Relaxed surfaces of KLaVO4 (P4/nmm)

Miller indices refer to the conventional cell with roughly a = 3.8 Å, c = 13.5 Å. A slab's termination, or an adsorbate's site, needn't be the most stable one. Unless it was free, the lattice is the bulk crystal's, which may come from another functional.

A (001) slab (4 K, 4 La, 16 O and 4 V atoms), relaxed in r2SCAN:
28
Lattice="5.4465 0 0 0 5.4465 0 0 0 26.0699" pbc="T T F"
K 0 1.362 7.832
K 2.723 4.085 7.832
O 2.723 1.362 7.977
O 0 4.085 7.977
V 2.723 1.362 9.656
V 0 4.085 9.656
O 1.362 0 10.015
O 4.085 0 10.015
O 1.362 2.723 10.015
O 4.085 2.723 10.015
La 0 1.362 11.619
La 2.723 4.085 11.619
O 2.723 1.362 12.068
O 0 4.085 12.068
O 0 1.362 14.002
O 2.723 4.085 14.002
La 2.723 1.362 14.451
La 0 4.085 14.451
O 1.362 0 16.054
O 4.085 0 16.054
O 1.362 2.723 16.054
O 4.085 2.723 16.054
V 0 1.362 16.414
V 2.723 4.085 16.414
O 0 1.362 18.092
O 2.723 4.085 18.092
K 2.723 1.362 18.238
K 0 4.085 18.238
